Relaxed structures: amorphous Sb32Ge6Se62

A learned potential made each cell by melting and quenching, and DFT then relaxed it at 0 K.

A cell of the glass, with its volume free (6 Ge, 32 Sb and 62 Se atoms), relaxed in r2SCAN+rVV10:
100
Lattice="14.5022 0 0 0 14.5022 0 0 0 14.5022" pbc="T T T"
Se 9.84 3.472 0.08
Sb 9.687 6.156 0.117
Se 1.127 8.715 0.268
Ge 4.958 13.061 0.43
Se 3.958 5.967 0.521
Sb 11.008 10.434 0.47
Se 13.968 1.731 0.628
Sb 0.944 14.033 0.581
Se 8.782 9.041 0.663
Se 13.497 12.316 0.895
Se 0.015 4.965 0.992
Sb 7.485 2.986 1.195
Se 3.144 11.895 1.479
Sb 1.773 6.706 1.794
Sb 7.35 10.836 1.83
Se 10.498 0.436 2.014
Se 6.363 14.097 2.032
Se 3.918 2.61 2.164
Se 7.121 5.427 2.209
Se 10.853 6.318 2.443
Sb 11.538 2.758 2.457
Se 5.677 9.038 2.639
Se 13.382 8.563 2.747
Se 10.536 11.485 2.825
Sb 12.357 13.377 3.045
Sb 0.637 10.434 3.055
Se 1.269 14.279 3.142
Sb 0.929 2.496 3.391
Ge 9.036 5.359 3.621
Sb 4.469 0.485 3.666
Se 9.478 3.099 4.14
Se 2.337 8.862 4.399
Sb 4.349 10.478 4.402
Sb 4.268 3.786 4.538
Se 13.131 2.011 4.645
Se 0.77 5.278 4.617
Sb 12.133 9.364 4.885
Se 6.136 2.066 5.019
Se 13.83 11.296 5.187
Se 8.834 6.924 5.375
Se 2.446 2.08 5.53
Sb 12.964 4.713 5.496
Se 10.429 13.385 6.047
Se 5.404 8.897 6.268
Se 6.559 12.662 6.297
Se 13.296 7.615 6.573
Se 8.85 10.063 6.58
Se 2.632 12.799 6.596
Sb 10.727 1.256 6.983
Sb 8.005 5.36 7.274
Sb 1.674 4.183 7.611
Se 4.757 5.491 7.559
Sb 3.383 7.671 7.627
Sb 4.747 14.046 7.559
Ge 10.041 11.723 7.736
Se 8.288 1.692 7.888
Se 13.6 3.852 7.888
Sb 6.629 10.679 7.994
Se 13.975 14.119 8.037
Se 10.474 4.805 8.065
Sb 11.412 8.233 8.323
Se 12.174 10.803 8.311
Se 0.992 10.223 8.806
Se 7.876 7.388 8.902
Sb 1.599 12.786 8.992
Se 2.439 2.078 9.08
Ge 9.611 3.011 9.353
Se 4.676 12.491 9.614
Se 8.823 12.472 9.64
Se 11.209 1.187 9.662
Sb 14.051 1.486 9.842
Se 1.683 5.655 9.903
Se 4.363 8.559 9.873
Se 12.995 7.149 10.1
Sb 5.849 6.437 10.231
Se 5.828 1.555 10.437
Sb 3.348 3.873 10.838
Se 8.599 4.16 11.117
Sb 1.164 9.258 11.21
Sb 10.956 11.72 11.234
Se 9.936 9.277 11.267
Sb 6.282 13.796 11.702
Se 14.015 14.203 11.82
Ge 12.013 8.331 11.894
Ge 7.23 2.48 12.122
Se 12.578 3.557 12.149
Se 2.561 11.155 12.299
Se 13.418 10.21 12.363
Se 6.241 7.673 12.649
Se 1.981 3.091 12.892
Sb 0.185 4.952 12.876
Se 3.974 6.985 12.881
Se 8.285 0.673 13.114
Sb 12.332 1.153 13.202
Se 4.227 14.477 13.211
Se 10.014 12.427 13.582
Se 6.026 3.786 13.656
Se 12.1 6.998 13.856
Se 6.303 11.388 13.933
Sb 3.528 9.763 14.312

A cell of the glass, with its volume free (6 Ge, 32 Sb and 62 Se atoms), relaxed in r2SCAN+rVV10:
100
Lattice="14.5956 0 0 0 14.5956 0 0 0 14.5956" pbc="T T T"
Se 12.443 6.632 0.049
Se 14.235 13.926 0.106
Se 3.9 12.102 0.217
Se 10.286 13.24 0.472
Se 11.5 2.078 0.779
Sb 5.521 6.5 0.897
Sb 9.013 0.935 0.974
Sb 10.233 5.582 0.986
Se 6.486 3.532 1.115
Se 7.605 11.258 1.245
Se 8.991 7.814 1.431
Se 6.09 0.059 1.567
Sb 4.014 2.759 1.551
Ge 14.309 10.098 1.574
Se 3.268 5.365 1.697
Se 0.001 4.237 1.834
Se 11.978 10.199 1.802
Ge 13.555 6.385 2.148
Se 4.498 8.727 2.194
Se 0.725 8.054 2.362
Sb 13.953 13.91 2.672
Se 0.947 11.78 2.801
Ge 7.075 12.921 2.806
Sb 6.732 9.639 3.25
Se 1.246 1.075 3.273
Ge 14.409 2.914 3.821
Sb 6.718 3.456 3.832
Se 12.038 6.562 3.876
Se 6.614 6.026 4.144
Se 8.936 13.671 4.058
Se 4.306 2.687 4.152
Se 5.559 11.784 4.226
Sb 12.332 9.487 4.295
Se 12.177 2.36 4.393
Sb 4.152 7.122 4.643
Se 12.16 12.312 4.885
Se 9.845 9.184 5.017
Se 0.581 4.074 5.721
Se 5.899 8.654 5.933
Se 2.252 9.197 5.99
Sb 7.434 14.463 6.048
Sb 0.044 11.908 6.243
Sb 12.602 4.101 6.314
Se 14.192 14.405 6.774
Se 3.357 1.002 6.867
Se 9.51 1.033 7.008
Sb 10.813 7.711 6.999
Se 6.517 3.246 7.084
Se 9.326 5.502 7.139
Se 3.65 5.584 7.053
Sb 10.833 11.573 7.074
Sb 4.257 10.391 7.18
Sb 6.359 5.89 7.504
Se 13.046 10.236 7.697
Se 7.672 12.546 7.805
Sb 2.218 7.52 8.143
Ge 4.806 2.137 8.37
Se 12.605 2.567 8.424
Se 1.896 12.134 8.379
Sb 1.519 0.105 8.497
Se 9.245 8.961 8.65
Se 13.197 6.596 8.897
Se 11.466 13.172 9.044
Se 4.199 8.795 9.242
Sb 9.113 14.274 9.222
Sb 14.275 4.207 9.574
Se 5.971 0.584 9.743
Sb 9.261 5.663 9.843
Se 3.889 3.506 10.027
Se 8.985 3.068 10.098
Se 6.721 6.079 10.103
Se 0.923 9.574 10.338
Sb 10.888 9.952 10.531
Sb 14.418 11.918 10.609
Se 1.701 6.278 10.962
Sb 6.948 9.945 10.992
Sb 14.042 7.589 11.202
Se 5.204 11.914 11.153
Se 8.988 11.541 11.451
Se 1.373 2.298 11.615
Sb 5.797 2.406 11.642
Se 12.897 4.487 11.777
Se 12.378 0.55 11.927
Se 1.748 12.939 12.004
Se 10.435 7.907 12.088
Sb 10.092 2.974 12.447
Sb 3.205 10.892 12.615
Se 12.994 11.03 12.781
Se 8.337 1.075 13.033
Se 4.34 0.762 13.098
Sb 13.861 2.438 13.121
Se 4.411 6.848 13.121
Se 2.428 3.428 13.434
Se 8.889 5.147 13.375
Se 6.934 8.949 13.384
Sb 2.025 6.049 13.635
Se 0.141 9.839 13.833
Sb 5.891 13.353 13.755
Sb 9.439 9.427 13.987
Ge 12.017 0.022 14.25

A cell of the glass, with its volume free (6 Ge, 32 Sb and 62 Se atoms), relaxed in r2SCAN+rVV10:
100
Lattice="14.6157 0 0 0 14.6157 0 0 0 14.6157" pbc="T T T"
Sb 4 3.622 0.11
Se 2.377 6.853 0.104
Se 10.246 5.028 0.364
Se 2.021 10.618 0.664
Ge 10.757 11.414 0.95
Se 0.197 14.159 0.956
Ge 8.341 3.817 1.098
Se 5.172 1.521 1.224
Se 9.725 9.283 1.229
Se 6.456 5.272 1.283
Se 13.891 5.407 1.345
Se 5.024 12.158 2.001
Sb 13.993 11.85 2.061
Se 5.859 8.513 2.195
Sb 1.41 6.327 2.523
Sb 7.053 13.652 2.48
Se 2.888 4.181 2.775
Se 11.5 12.574 2.839
Se 11.959 2.791 3.026
Se 8.493 2.775 3.194
Ge 12.731 5.031 3.376
Sb 7.356 6.777 3.401
Se 13.553 8.805 3.354
Sb 5.882 2.538 3.496
Se 10.66 6.189 3.631
Se 8.233 11.716 3.8
Sb 5.938 10.507 3.864
Se 2.377 0.342 3.969
Sb 1.064 2.629 4.087
Sb 11.143 8.625 4.41
Se 2.526 8.891 4.62
Se 6.221 0.258 4.689
Se 14.394 5.319 5.059
Se 5.631 5.707 5.075
Ge 11.558 2.269 5.299
Se 9.734 0.783 5.455
Se 14.197 11.819 5.504
Se 7.956 8.788 5.568
Sb 0.148 9.225 5.702
Se 3.505 12.309 5.651
Se 13.546 1.29 6.153
Sb 3.349 0.73 6.317
Se 2.288 3.196 6.333
Se 11.322 4.18 6.654
Sb 3.806 9.893 6.68
Se 11.975 8.202 6.855
Ge 1.446 12.315 6.864
Sb 7.761 3.447 7.037
Sb 6.392 7.311 6.974
Sb 13.851 3.635 7.339
Se 1.31 14.386 7.929
Sb 9.994 0.321 8.023
Se 8.217 5.798 8.093
Se 1.733 10.354 8.21
Se 7.598 13.977 8.167
Se 5.554 2.853 8.285
Sb 9.892 8.805 8.365
Se 9.914 11.373 8.744
Se 14.611 6.582 8.931
Se 9.23 2.62 9.065
Se 3.517 7.443 9.326
Se 5.912 10.854 9.459
Se 4.362 14.467 9.598
Sb 13.149 14.285 9.708
Sb 6.722 1.088 9.919
Se 12.653 2.693 9.867
Sb 12.219 6.007 9.874
Se 13.685 11.688 10.066
Sb 6.203 5.509 10.613
Se 11.281 8.374 10.553
Se 7.281 7.981 10.738
Ge 4.962 12.544 10.812
Sb 1.62 6.659 10.982
Sb 11.296 11.44 10.959
Sb 4.826 9.068 11.168
Se 10.939 14.082 11.171
Se 3.006 11.333 11.423
Se 8.669 5.377 11.675
Se 0.708 8.956 11.809
Se 14.567 0.184 11.894
Sb 14.124 3.28 11.914
Sb 2.859 1.373 12.005
Se 4.995 2.738 12.283
Se 12.832 5.628 12.347
Se 6.509 13.324 12.435
Sb 8.167 11.167 12.543
Se 4.923 6.382 12.758
Sb 10.106 3.474 12.882
Sb 7.387 7.433 13.443
Sb 1.513 12.438 13.437
Se 9.935 8.927 13.527
Se 6.19 9.944 13.684
Se 3.587 14.026 13.659
Sb 12.795 14.475 13.839
Se 12.766 2.476 14.048
Se 8.184 2.136 14.053
Se 1.791 2.37 14.247
Se 9.249 12.76 14.339
Sb 0.501 8.604 14.388
Se 12.826 11.093 14.375

A cell of the glass, with its volume free (6 Ge, 32 Sb and 62 Se atoms), relaxed in r2SCAN+rVV10:
100
Lattice="14.589 0 0 0 14.589 0 0 0 14.589" pbc="T T T"
Sb 4.49 10.391 0.047
Se 8.506 14.332 0.051
Se 9.273 10.284 0.521
Se 13.274 11.557 0.736
Se 1.352 5.071 1.013
Sb 6.633 1.339 1.222
Se 6.486 7.607 1.228
Ge 10.073 0.974 1.298
Se 2.245 10.902 1.467
Sb 13.715 0 1.599
Sb 7.646 11.939 1.798
Sb 7.405 5.239 1.932
Se 2.774 0.951 1.955
Se 5.12 3.991 2.059
Sb 14.144 9.605 2.218
Se 14.283 2.534 2.542
Sb 3.984 13.279 2.511
Se 8.606 2.288 2.661
Se 11.607 9.179 2.8
Se 11.408 14.297 2.781
Se 3.336 7.307 3.29
Se 5.76 10.534 3.317
Se 6.194 14.448 3.344
Sb 12.22 3.835 3.425
Se 13.648 5.995 3.705
Se 0.157 13.487 3.726
Se 9.137 11.725 3.946
Sb 8.248 8.303 4.129
Sb 1.639 0.993 4.336
Sb 4.3 5.155 4.396
Ge 12.124 7.625 4.509
Se 6.985 6.045 4.584
Se 1.712 4.325 4.862
Se 2.438 10.422 5.09
Se 10.085 6.647 5.157
Sb 6.902 11.822 5.267
Sb 13.501 11.084 5.499
Se 3.363 13.799 5.516
Sb 2.081 7.864 5.634
Sb 9.573 3.027 5.84
Se 9.416 0.388 6.005
Se 12.192 3.152 5.972
Se 13.352 8.592 6.341
Se 7.012 9.348 6.273
Sb 11.963 14.435 6.387
Se 11.183 11.917 6.469
Se 4.362 7.201 6.693
Ge 2.14 3.63 7.055
Se 4.44 3.007 7.234
Sb 2.436 11.327 7.523
Se 1 1.646 7.634
Se 14.497 12.162 7.602
Sb 3.571 0.642 7.807
Se 10.412 8.954 7.989
Sb 13.711 5.678 8.133
Se 8.809 3.365 8.255
Se 1.542 9.045 8.517
Se 6.198 0 8.628
Se 1.669 5.319 8.671
Sb 9.728 5.827 8.708
Sb 7.854 9.215 8.848
Se 7.274 6.68 8.912
Se 5.126 10.208 8.949
Se 11.859 0.198 9.005
Sb 9.262 0.197 9.085
Sb 3.855 8.005 9.157
Se 8.793 12.192 9.358
Sb 11.101 10.918 9.541
Se 12.815 3.753 9.661
Se 13.3 7.34 10.097
Se 5.923 3.439 10.442
Se 3.1 0.619 10.668
Sb 5.73 0.886 11.017
Ge 12.25 5.495 11.169
Se 9.892 5.534 11.281
Sb 2.715 3.17 11.369
Se 14.184 10.886 11.464
Sb 14.214 13.449 11.451
Se 9.018 0.992 11.574
Se 10.278 9.514 11.652
Sb 11.492 1.466 12.143
Se 1.698 6.191 12.162
Se 5.261 6.512 12.422
Se 6.537 9.78 12.394
Se 3.035 10.055 12.529
Se 0.55 2.468 12.704
Ge 5.853 4.222 12.71
Sb 8.747 11.24 12.759
Se 11.975 13.599 12.835
Sb 7.466 7.52 13.403
Se 1.362 13.534 13.359
Ge 0.383 4.691 13.485
Se 12.695 5.354 13.493
Se 4.056 2.942 13.595
Sb 0.876 11.01 13.779
Se 7.799 3.966 13.934
Se 14.5 8.4 14.446
Sb 2.328 7.216 14.508
Se 11.314 2.478 14.565
Se 4.894 12.993 14.574

A cell of the glass, with its volume free (6 Ge, 32 Sb and 62 Se atoms), relaxed in r2SCAN+rVV10:
100
Lattice="14.4343 0 0 0 14.4343 0 0 0 14.4343" pbc="T T T"
Sb 7.135 1.266 0.24
Sb 3.643 13.643 0.18
Se 12.454 13.442 0.503
Ge 11.178 1.014 0.699
Se 10.203 6.164 0.766
Sb 1.191 10.96 0.806
Se 3.456 9.705 0.907
Se 2.378 5.975 1.092
Se 12.68 2.761 1.202
Se 7.599 3.673 1.33
Ge 0.491 7.249 1.718
Se 8.82 12.755 1.652
Se 5.127 0.792 1.941
Sb 4.004 3.259 1.885
Sb 11.401 8.39 1.982
Se 2.183 12.936 2.28
Se 8.865 8.972 2.525
Se 13.421 5.639 2.615
Se 5.923 11.392 2.583
Se 9.936 1.001 2.732
Se 1.724 2.625 2.969
Sb 10.953 3.387 3.152
Se 0.565 9.1 3.221
Ge 9.65 11.151 3.214
Se 11.956 10.925 3.253
Sb 3.834 10.162 3.539
Se 5.043 7.817 3.737
Se 12.138 6.944 4.134
Se 4.994 3.868 4.18
Sb 13.475 0.531 4.535
Sb 6.616 12.874 4.619
Se 7.969 5.877 4.757
Se 0.706 12.107 4.814
Se 3.84 0.167 4.928
Se 1.609 5.859 4.974
Se 12.514 2.903 5.154
Sb 2.883 2.589 5.312
Sb 7.718 8.46 5.308
Se 8.824 11.583 5.384
Sb 0.442 8.031 5.718
Se 8.444 2.514 5.769
Sb 3.908 6.779 5.871
Se 11.685 13.85 6.035
Se 5.078 11.463 6.15
Sb 12.81 11.532 6.238
Se 10.242 8.354 6.336
Sb 10.383 5.743 6.47
Se 0.582 1.058 6.572
Sb 2.235 13.41 6.588
Se 2.675 8.931 6.699
Sb 7.008 4.429 6.802
Se 6.152 8.277 7.676
Se 12.902 5.994 7.805
Se 7.713 13.806 7.901
Sb 9.379 1.45 8
Se 4.354 1.263 8.338
Sb 6.699 10.881 8.332
Se 14.374 11.919 8.414
Se 8.716 5.475 8.467
Sb 12.36 8.766 8.52
Se 10.766 11.168 8.598
Se 1.494 3.678 8.714
Sb 2.574 6.001 9.509
Se 4.579 11.835 9.515
Se 5.001 4.959 9.584
Sb 13.325 1.95 9.74
Ge 12.461 12.341 9.71
Se 7.78 2.463 9.768
Sb 6.285 0.316 9.855
Se 11.202 3.537 10.078
Se 0.098 8.35 10.143
Se 1.379 0.084 10.162
Sb 6.285 7.181 10.2
Se 11.59 0.011 10.307
Sb 2.936 2.223 10.31
Se 10.906 7.751 10.433
Sb 13.034 6.219 10.463
Se 4.031 8.379 10.613
Se 7.47 10.022 11.016
Sb 5.091 10.609 11.771
Se 13.168 11.378 11.784
Se 1.916 5.296 11.93
Se 8.727 5.022 12.048
Se 13.927 2.564 12.214
Se 9.332 12.901 12.371
Sb 0.457 14.306 12.626
Sb 11.463 3.764 12.692
Se 5.782 2.586 12.829
Se 2.129 12.047 12.953
Se 10.048 1.61 13.123
Ge 11.418 12.144 13.21
Se 5.787 13.296 13.239
Sb 2.388 7.427 13.317
Sb 8.75 7.266 13.441
Ge 6.992 4.458 13.64
Se 2.401 1.279 13.752
Se 6.127 6.649 13.863
Se 10.629 10.018 13.927
Se 14.304 8.107 14.005
Sb 8.238 11.185 14.038

A cell of the glass, with its volume free (6 Ge, 32 Sb and 62 Se atoms), relaxed in r2SCAN+rVV10:
100
Lattice="14.3986 0 0 0 14.3986 0 0 0 14.3986" pbc="T T T"
Se 3.359 6.303 0.296
Sb 0.647 11.674 0.353
Se 12.45 2.979 0.571
Sb 10.973 5.312 0.573
Se 1.41 1.693 0.798
Sb 0.294 4.343 0.783
Se 13.034 13.398 0.761
Sb 5.35 8.01 0.997
Se 13.157 6.549 1.265
Se 5.173 3.174 1.38
Se 10.213 8.201 1.389
Sb 11.941 10.275 1.504
Se 7.061 10.408 1.754
Sb 4.217 0.775 1.898
Se 10.127 0.809 1.869
Ge 0.262 0.106 2.132
Se 0.044 9.725 2.065
Se 2 12.855 2.32
Se 6.644 14.113 2.425
Sb 7.976 1.994 2.799
Se 9.751 4.694 2.788
Sb 11.568 2.557 3.191
Se 0.89 4.099 3.292
Se 6.108 7.018 3.276
Sb 4.222 4.269 3.588
Sb 8.02 9.032 3.712
Se 3.121 9.357 3.7
Sb 0.6 6.586 3.986
Se 13.684 0.788 4.133
Se 9.206 11.966 4.058
Sb 11.841 12.364 4.284
Se 3.527 1.993 4.744
Se 11.806 9.779 4.854
Se 3.988 12.957 4.97
Se 9.562 1.708 5.117
Se 6.422 4.094 5.082
Se 12.598 6.407 5.125
Ge 2.677 11.04 5.329
Se 6.469 10.309 5.525
Se 0.447 11.865 5.489
Sb 4.191 7.975 5.666
Se 2.355 6.087 5.869
Sb 9.736 4.048 6.185
Sb 14.025 9.475 6.159
Se 6.781 0.459 6.577
Se 7.893 7.064 6.648
Sb 9.087 12.488 6.622
Se 11.53 13.313 6.688
Sb 5.196 2.532 6.774
Sb 1.512 0.666 6.968
Se 12.075 3.304 7.219
Se 3.058 9.836 7.324
Sb 5.173 12.95 7.294
Ge 12.684 5.627 7.353
Ge 7.553 9.306 7.408
Se 1.638 3.174 7.583
Se 9.678 10.218 7.817
Se 8.04 3.537 8.18
Ge 7.142 5.75 8.485
Se 3.494 0.007 8.614
Se 0.177 6.229 8.63
Se 11.001 6.769 8.621
Se 13.301 10.281 8.553
Se 14.148 -0.001 8.808
Se 4.816 5.712 8.762
Sb 0.878 12.015 8.837
Se 6.116 9.604 9.265
Se 9.673 0.75 9.816
Sb 0.737 3.167 10.071
Sb 12.871 7.237 10.393
Sb 11.16 3.407 10.588
Se 7.917 6.461 10.584
Se 11.646 12.273 10.626
Sb 7.727 11.099 10.696
Se 6.211 13.38 10.905
Sb 7.561 1.862 11.01
Se 2.551 8.379 10.987
Se 2.065 5.142 11.198
Se 2.324 1.524 11.321
Sb 5.403 6.356 11.321
Sb 3.204 10.851 11.534
Se 0.84 11.926 11.458
Se 9.828 8.867 11.65
Se 12.722 1.636 11.745
Se 12.622 5.173 11.955
Sb 10.777 14.32 12.022
Se 9.163 3.662 12.235
Se 5.652 3.947 12.328
Ge 11.061 10.773 12.334
Se 6.297 10.233 12.682
Sb 3.13 3.442 12.886
Se 8.007 1.121 13.469
Sb 1.769 8.003 13.482
Se 12.908 9.86 13.482
Sb 6.443 13.41 13.546
Se 4.07 14.374 13.757
Se 7.265 6.836 14.028
Se 9.627 11.766 13.96
Sb 8.444 9.262 14.051
Se 3.177 10.171 14.108
